Relaxed crystal structures

RaTe (Fm-3m), relaxed in r2SCAN+rVV10:
{"group": "Fm-3m", "cell": {"a": 7.214}, "sites": [["Ra", "4a", 0, 0, 0], ["Te", "4b", 0.5, 0.5, 0.5]]}

BaPo (Fm-3m), relaxed in r2SCAN+rVV10:
{"group": "Fm-3m", "cell": {"a": 7.148}, "sites": [["Ba", "4a", 0, 0, 0], ["Po", "4b", 0.5, 0.5, 0.5]]}

RaPo (Fm-3m), relaxed in r2SCAN+rVV10:
{"group": "Fm-3m", "cell": {"a": 7.348}, "sites": [["Ra", "4a", 0, 0, 0], ["Po", "4b", 0.5, 0.5, 0.5]]}
